Relaxed point defects in Lu2Ge2O7 (C2/m)

Each is one defect in a periodic cell, named by the atoms that it adds and removes. Nearby atoms may have rearranged, and its site needn't be the most stable one. Unless it was free, the lattice is the bulk crystal's, which may come from another functional.

One interstitial Cl atom (ClGe12Lu12O42, charge -1), loosely relaxed in r2SCAN:
67
Lattice="2.0803 0 -9.6848 1.0401 -8.9903 -4.8424 -10.2931 -4.4951 0.0438" pbc="T T T"
O -5.82 -12.082 -13.574
O -2.294 -10.497 -13.527
O -0.021 -8.982 -13.101
Ge -2.67 -9.072 -12.549
O -4.346 -9.468 -12.181
Ge -6.012 -9.16 -11.667
Ge 0.917 -9.051 -11.617
O -1.844 -8.993 -10.994
O 1.701 -4.53 -11.004
O -6.372 -10.635 -10.771
O -2.948 -6.057 -10.743
O 0.723 -7.636 -10.595
O -6.031 -7.822 -10.526
Lu -1.353 -7.227 -9.767
Lu -4.809 -11.72 -9.688
Lu 2.073 -2.738 -9.742
Lu -4.803 -6.312 -9.599
Lu -1.36 -1.717 -9.628
Lu -8.231 -10.742 -9.533
O -6.796 -5.973 -8.666
O -0.017 -5.881 -8.707
O 0.136 -3.006 -8.717
O -3.449 -10.364 -8.613
O -3.21 -7.44 -8.579
O -6.663 -11.886 -8.51
O -7.857 -8.964 -8.302
O -0.952 -8.991 -8.343
O -4.441 -4.518 -8.336
Ge -3.621 -8.887 -7.663
Ge -7.086 -4.514 -7.717
Ge -0.227 -4.431 -7.741
O -5.321 -8.477 -7.354
O -1.928 -4.137 -7.413
O 1.551 -0.286 -7.232
O -8.755 -12.572 -7.077
Ge -6.948 -8.889 -6.799
Ge -0.114 -8.797 -6.798
Ge -3.56 -4.42 -6.811
O -6.177 -4.454 -6.211
O 0.606 -4.474 -6.195
O -2.902 -8.997 -6.071
O -0.655 -7.313 -5.987
O -3.888 -2.951 -5.895
O -7.108 -10.338 -5.815
O -7.315 -7.479 -5.8
O -3.756 -5.858 -5.805
O -0.479 -1.512 -5.821
Lu 1.026 -6.269 -5.015
Lu -5.845 -6.155 -4.865
Lu 1.033 -2.754 -4.853
Lu -5.821 -11.8 -4.832
Lu -2.454 -1.739 -4.806
Lu -2.458 -7.258 -4.747
O -7.831 -5.639 -4
O -1.377 -3.41 -3.978
O -4.567 -7.593 -3.816
O -0.831 -6.201 -3.703
O -5.277 -4.459 -3.568
O -8.927 -9.027 -3.538
Ge -1.268 -4.732 -2.834
Ge -8.217 -4.362 -2.795
Cl 0.405 -1.847 -2.506
O -2.887 -5.172 -2.195
Ge -4.572 -4.62 -1.972
O -7.306 -4.559 -1.295
O -4.766 -3.139 -1.025
O -1.434 -1.087 -0.738

One interstitial Cl atom (ClGe12Lu12O42, charge +1), loosely relaxed in r2SCAN:
67
Lattice="2.0803 0 -9.6848 1.0401 -8.9903 -4.8424 -10.2931 -4.4951 0.0438" pbc="T T T"
Lu -3.802 -11.59 -14.177
O -5.889 -12.042 -13.436
O -2.162 -10.427 -13.396
O 0.168 -8.952 -13.258
O -4.382 -9.372 -12.479
Ge -2.641 -8.976 -12.527
Ge -5.972 -9.053 -11.705
Ge 0.943 -8.981 -11.696
O -1.89 -8.913 -10.954
O 1.896 -4.479 -11.029
O -6.213 -10.495 -10.715
O -6.042 -7.586 -10.723
O 0.696 -7.52 -10.743
O -2.88 -6.036 -10.673
Lu -4.8 -11.729 -9.659
Lu -8.173 -7.248 -9.669
Lu -1.308 -7.221 -9.701
Lu -1.322 -1.745 -9.678
Lu -8.196 -10.699 -9.631
Lu -4.796 -6.355 -9.434
O -3.477 -10.244 -8.699
O 0.07 -5.9 -8.691
O 0.137 -3.029 -8.715
O -6.77 -11.979 -8.584
O -6.797 -5.935 -8.641
O -3.132 -7.364 -8.475
O -0.832 -9.009 -8.422
O -7.802 -8.974 -8.333
O -4.433 -4.502 -8.29
Ge -3.618 -8.838 -7.653
Ge -0.197 -4.451 -7.731
Ge -7.082 -4.519 -7.629
O -5.324 -8.421 -7.454
O -1.848 -4.259 -7.156
O -8.678 -4.85 -6.962
O -8.674 -13.018 -6.863
Ge -6.923 -8.909 -6.815
Ge -0.127 -8.911 -6.821
Ge -3.554 -4.444 -6.766
O 0.73 -4.485 -6.236
O -2.837 -9.011 -6.104
O -6.174 -4.475 -6.123
O -0.562 -7.419 -5.989
O -0.504 -1.458 -5.97
O -7.077 -10.385 -5.858
O -3.899 -2.949 -5.892
O -7.234 -7.514 -5.785
O -3.819 -5.871 -5.771
Lu 1.055 -6.287 -5.054
Lu 1.044 -2.664 -5.014
Lu -2.374 -1.714 -4.921
Lu -2.415 -7.218 -4.802
Lu -5.844 -6.196 -4.797
O -0.84 -3.014 -3.949
O -4.446 -7.516 -3.778
O -0.856 -6.036 -3.84
O -7.978 -5.877 -3.73
O -9.038 -8.996 -3.514
O -5.52 -4.506 -3.449
Ge -0.805 -4.495 -2.997
Ge -8.166 -4.415 -2.773
Cl -3.287 -2.966 -2.796
O -2.607 -4.452 -2.379
Ge -5.326 -4.502 -1.714
O -7.164 -4.504 -1.263
O -1.334 -1.363 -0.995
O -5.028 -3.087 -0.736

One interstitial Cl atom (ClGe12Lu12O42, charge +3), loosely relaxed in r2SCAN:
67
Lattice="2.0803 0 -9.6848 1.0401 -8.9903 -4.8424 -10.2931 -4.4951 0.0438" pbc="T T T"
O -2.354 -10.428 -13.451
O -5.651 -11.794 -13.372
O 0.364 -9.007 -13.211
Ge -2.598 -8.964 -12.492
O 2.491 -8.793 -11.9
O -4.14 -8.649 -11.713
Ge -5.91 -8.974 -11.566
Ge 0.435 -8.906 -11.375
O -1.455 -8.974 -11.09
O 1.86 -4.599 -11.046
O -2.732 -5.987 -10.727
O -6.094 -10.439 -10.619
O -6.274 -7.504 -10.625
O 0.54 -7.359 -10.611
Lu -4.693 -6.308 -9.882
Lu 2.013 -2.869 -9.77
Lu -1.424 -1.842 -9.754
Lu -4.734 -11.765 -9.58
Lu -8.124 -10.76 -9.583
Lu -1.364 -7.084 -9.409
O 0.002 -3.102 -8.697
O -6.704 -12.068 -8.573
O -3.306 -10.465 -8.632
O -3.502 -7.555 -8.574
O -7.238 -5.631 -8.626
O 0.26 -5.992 -8.496
Cl 1.207 -0.415 -8.518
O -1.069 -8.964 -8.359
O -7.741 -8.935 -8.361
O -4.686 -4.577 -8.275
O -1.995 -4.87 -7.736
Ge -0.218 -4.512 -7.676
Ge -6.444 -4.312 -7.71
Ge -3.659 -9.046 -7.642
O -5.265 -9.407 -6.959
Ge -0.104 -8.983 -6.886
Ge -3.505 -4.557 -6.867
Ge -6.979 -8.986 -6.791
O -2.732 -9.032 -6.14
O 0.441 -4.393 -6.062
O -6.238 -4.508 -6.015
O -7.468 -10.446 -5.93
O -7.22 -7.523 -5.851
O -0.338 -7.515 -5.934
O -3.822 -5.982 -5.898
O -3.704 -3.082 -5.935
O -0.397 -1.473 -5.794
Lu -5.893 -11.571 -5.01
Lu -2.378 -7.244 -4.941
Lu -5.769 -6.282 -4.766
Lu 0.981 -6.155 -4.812
Lu -9.21 -7.194 -4.713
Lu -2.369 -1.806 -4.739
O -4.262 -7.575 -3.803
O -1.071 -5.938 -3.803
O -7.664 -6.017 -3.671
O -0.926 -3.043 -3.725
O -8.72 -8.962 -3.476
O -5.242 -4.535 -3.515
Ge -8.11 -4.54 -2.824
Ge -1.235 -4.508 -2.797
O 0.436 -0.249 -2.787
O -2.78 -4.182 -1.992
Ge -4.505 -4.496 -1.94
O -7.403 -4.469 -1.214
O -4.977 -3.085 -0.994
O -1.433 -1.395 -0.988

One interstitial Cl atom (ClGe12Lu12O42, atomic moments summing to 0.9 μB), loosely relaxed in r2SCAN:
67
Lattice="2.0803 0 -9.6848 1.0401 -8.9903 -4.8424 -10.2931 -4.4951 0.0438" pbc="T T T"
O -5.841 -12.092 -13.547
O -2.252 -10.503 -13.528
O 0.036 -9.008 -13.158
Ge -2.673 -9.091 -12.554
O -4.333 -9.564 -12.192
Ge -5.988 -9.181 -11.674
Ge 0.918 -9.061 -11.639
O -1.831 -8.988 -11.015
O 1.69 -4.509 -11
O -6.389 -10.649 -10.788
O -2.962 -6.052 -10.765
O 0.727 -7.623 -10.647
O -5.987 -7.849 -10.521
Lu -1.356 -7.208 -9.807
Lu -4.804 -11.707 -9.709
Lu -1.362 -1.74 -9.669
Lu -8.181 -7.28 -9.641
Lu -4.787 -6.305 -9.587
Lu 2.052 -6.24 -9.601
O -6.778 -5.981 -8.663
O -0.018 -5.884 -8.724
O 0.142 -3.003 -8.732
O -3.456 -10.347 -8.618
O -3.202 -7.437 -8.579
O -6.654 -11.85 -8.52
O -0.916 -8.96 -8.4
O -7.839 -8.981 -8.277
O -4.463 -4.522 -8.3
Ge -0.229 -4.435 -7.76
Ge -3.628 -8.876 -7.657
Ge -7.095 -4.534 -7.703
O -1.926 -4.151 -7.416
O -5.309 -8.457 -7.273
O 1.541 -0.375 -7.254
O -8.759 -12.535 -7.088
Ge -0.126 -8.734 -6.855
Ge -6.946 -8.891 -6.762
Ge -3.546 -4.441 -6.8
O -6.24 -4.475 -6.165
O 0.595 -4.49 -6.209
O -2.836 -8.998 -6.096
O -0.647 -7.331 -5.94
O -3.881 -2.985 -5.868
O -7.114 -10.344 -5.788
O -7.344 -7.478 -5.766
O -3.777 -5.873 -5.791
O -0.505 -1.507 -5.833
Lu 1.029 -6.261 -4.984
Lu -5.834 -6.177 -4.866
Lu 0.962 -2.788 -4.886
Lu -5.829 -11.781 -4.767
Lu -2.47 -1.725 -4.817
Lu -2.466 -7.258 -4.725
O -7.936 -5.644 -3.894
O -1.311 -3.334 -3.941
O -4.574 -7.612 -3.817
O -0.854 -6.151 -3.719
O -5.366 -4.471 -3.56
O -8.912 -9.009 -3.533
Ge -1.282 -4.695 -2.83
Ge -8.195 -4.26 -2.741
Cl 0.504 -1.836 -2.465
O -2.916 -5.117 -2.235
Ge -4.61 -4.601 -1.982
O -7.304 -4.518 -1.256
O -4.797 -3.129 -1.03
O -1.368 -1.182 -0.938

One interstitial Cl atom (ClGe12Lu12O42, charge +2, atomic moments summing to 0.9 μB), loosely relaxed in r2SCAN:
67
Lattice="2.0803 0 -9.6848 1.0401 -8.9903 -4.8424 -10.2931 -4.4951 0.0438" pbc="T T T"
Lu -3.804 -11.56 -14.155
O -5.899 -12.031 -13.425
O -2.159 -10.436 -13.336
O 0.188 -8.932 -13.266
O -4.368 -9.375 -12.493
Ge -2.627 -8.955 -12.518
Ge -5.919 -9.032 -11.699
Ge 0.949 -8.95 -11.699
O 1.766 -4.469 -11.038
O -1.916 -8.913 -10.93
O -6.245 -10.447 -10.699
O -6.081 -7.568 -10.732
O 0.668 -7.499 -10.748
O -2.905 -6.016 -10.643
Lu -4.83 -11.719 -9.661
Lu -8.196 -7.238 -9.668
Lu -1.327 -7.212 -9.688
Lu 2.068 -6.205 -9.668
Lu -1.35 -1.743 -9.62
Lu -4.807 -6.39 -9.392
O 0.058 -5.903 -8.663
O 0.13 -3.029 -8.704
O -6.8 -11.997 -8.596
O -3.43 -10.356 -8.625
O -6.824 -5.926 -8.633
O -0.834 -9.036 -8.451
O -3.142 -7.429 -8.477
O -7.84 -8.966 -8.334
O -4.44 -4.499 -8.298
Ge -0.204 -4.447 -7.712
Ge -3.622 -8.897 -7.644
O -5.34 -8.49 -7.559
Ge -7.089 -4.509 -7.616
O -1.855 -4.225 -7.141
O -8.665 -4.823 -6.89
O -8.695 -13.051 -6.837
Ge -6.918 -8.918 -6.836
Ge -0.151 -8.942 -6.847
Ge -3.564 -4.444 -6.769
O 0.735 -4.478 -6.22
O -2.873 -9.037 -6.08
O -6.158 -4.468 -6.121
O -0.579 -7.447 -6.025
O -0.509 -1.45 -6.021
O -7.077 -10.395 -5.877
O -3.91 -2.97 -5.857
O -7.182 -7.518 -5.794
O -3.825 -5.881 -5.789
Lu 1.062 -6.341 -5.124
Lu 1.078 -2.605 -5.082
Lu -2.356 -1.729 -4.963
Lu -2.413 -7.22 -4.83
Lu -5.823 -6.173 -4.77
O -0.787 -2.988 -3.98
O -0.839 -6.029 -3.898
O -4.429 -7.5 -3.765
O -7.944 -5.882 -3.728
O -9.023 -8.996 -3.496
O -5.436 -4.446 -3.424
Ge -0.615 -4.493 -3.099
Ge -8.202 -4.426 -2.779
Cl -3.178 -2.973 -2.73
O -2.501 -4.391 -2.364
Ge -5.4 -4.489 -1.675
O -7.197 -4.506 -1.268
O -1.388 -1.403 -1.031
O -5.053 -3.047 -0.754

One interstitial Cl atom (ClGe12Lu12O42, charge +5), loosely relaxed in r2SCAN:
67
Lattice="2.0803 0 -9.6848 1.0401 -8.9903 -4.8424 -10.2931 -4.4951 0.0438" pbc="T T T"
O -5.622 -11.779 -13.379
O -2.373 -10.434 -13.449
O 0.315 -9.012 -13.19
Ge -2.642 -8.97 -12.504
O 2.434 -8.885 -11.862
O -4.165 -8.609 -11.701
Ge -5.918 -8.975 -11.555
Ge 0.304 -8.896 -11.367
O -1.533 -8.976 -11.066
O 1.869 -4.63 -11.056
O -2.669 -5.989 -10.764
O -6.11 -10.447 -10.618
O -6.287 -7.501 -10.62
O 0.517 -7.359 -10.595
Lu -4.621 -6.346 -9.978
Lu 2.012 -2.881 -9.798
Lu -1.434 -1.847 -9.74
Lu -4.733 -11.787 -9.606
Lu -8.122 -10.78 -9.568
Lu -1.363 -7.042 -9.368
O 0.045 -3.069 -8.657
O -6.69 -12.078 -8.566
O -3.338 -10.454 -8.641
O -3.489 -7.549 -8.58
O -7.363 -5.546 -8.628
Cl 1.216 -0.368 -8.479
O -1.076 -8.965 -8.351
O -7.713 -8.931 -8.378
O 0.297 -5.986 -8.427
O -4.65 -4.64 -8.309
O -1.973 -4.867 -7.767
Ge -6.357 -4.304 -7.75
Ge -3.672 -9.033 -7.645
Ge -0.208 -4.487 -7.639
O -5.25 -9.341 -6.878
Ge -0.073 -9.028 -6.901
Ge -3.48 -4.581 -6.879
Ge -6.978 -8.946 -6.79
O -2.704 -9.04 -6.158
O -7.475 -10.415 -5.95
O -6.252 -4.52 -6.047
O 0.428 -4.363 -6.019
O -3.71 -3.108 -5.952
O -0.279 -7.575 -5.897
O -7.264 -7.481 -5.868
O -3.802 -6.006 -5.914
O -0.433 -1.452 -5.774
Lu -5.88 -11.545 -5.059
Lu -2.385 -7.265 -4.917
Lu -5.759 -6.283 -4.791
Lu 1.005 -6.139 -4.811
Lu -9.217 -7.149 -4.683
Lu -2.412 -1.824 -4.733
O -4.279 -7.591 -3.816
O -1.056 -5.947 -3.817
O -0.937 -3.041 -3.72
O -7.617 -6.033 -3.63
O -8.741 -8.947 -3.464
O -5.198 -4.54 -3.542
Ge -8.103 -4.546 -2.815
Ge -1.233 -4.522 -2.808
O 0.441 -0.313 -2.848
Ge -4.472 -4.486 -1.96
O -2.744 -4.154 -1.962
O -7.424 -4.474 -1.194
O -4.968 -3.077 -1.024
O -1.438 -1.423 -0.998

One interstitial Cl atom (ClGe12Lu12O42, charge +4, atomic moments summing to 0.9 μB), loosely relaxed in r2SCAN:
67
Lattice="2.0803 0 -9.6848 1.0401 -8.9903 -4.8424 -10.2931 -4.4951 0.0438" pbc="T T T"
O -5.619 -11.797 -13.394
O -2.409 -10.416 -13.445
O 0.306 -9.007 -13.178
Ge -2.653 -8.954 -12.483
O 2.414 -8.886 -11.852
O -4.169 -8.545 -11.668
Ge -5.933 -8.965 -11.553
Ge 0.303 -8.894 -11.354
O -1.536 -8.987 -11.056
O 1.859 -4.63 -11.054
O -2.621 -5.985 -10.768
O -6.096 -10.445 -10.627
O -6.304 -7.492 -10.616
O 0.512 -7.356 -10.589
Lu -4.597 -6.384 -10.027
Lu 1.999 -2.893 -9.803
Lu -1.444 -1.826 -9.739
Lu -4.732 -11.787 -9.61
Lu -8.117 -10.773 -9.57
Lu -1.356 -7.045 -9.333
O 0.02 -3.063 -8.655
O -6.692 -12.084 -8.571
O -3.333 -10.457 -8.645
O -3.497 -7.552 -8.577
O -7.395 -5.543 -8.617
Cl 1.203 -0.369 -8.479
O -7.732 -8.928 -8.379
O 0.304 -5.994 -8.421
O -1.063 -8.968 -8.349
O -4.648 -4.665 -8.318
O -1.965 -4.904 -7.771
Ge -6.349 -4.317 -7.764
Ge -3.669 -9.04 -7.64
Ge -0.199 -4.491 -7.646
O -5.26 -9.389 -6.912
Ge -0.078 -9.028 -6.896
Ge -3.475 -4.593 -6.889
Ge -6.981 -8.959 -6.804
O -2.72 -9.031 -6.147
O -6.249 -4.518 -6.062
O -7.485 -10.426 -5.961
O 0.422 -4.369 -6.024
O -3.689 -3.114 -5.965
O -0.278 -7.588 -5.868
O -7.241 -7.489 -5.883
O -3.8 -6.003 -5.905
O -0.427 -1.452 -5.777
Lu -5.89 -11.543 -5.078
Lu -2.391 -7.264 -4.909
Lu -5.759 -6.282 -4.788
Lu 1.005 -6.129 -4.807
Lu -9.206 -7.161 -4.696
Lu -2.398 -1.831 -4.719
O -4.281 -7.58 -3.799
O -1.062 -5.945 -3.809
O -0.901 -3.032 -3.721
O -7.624 -6.032 -3.648
O -8.708 -8.949 -3.477
O -5.218 -4.537 -3.532
Ge -8.095 -4.553 -2.816
Ge -1.222 -4.508 -2.812
O 0.452 -0.312 -2.804
Ge -4.461 -4.475 -1.967
O -2.755 -4.071 -2.035
O -7.407 -4.49 -1.197
O -4.967 -3.086 -1.001
O -1.439 -1.403 -0.965
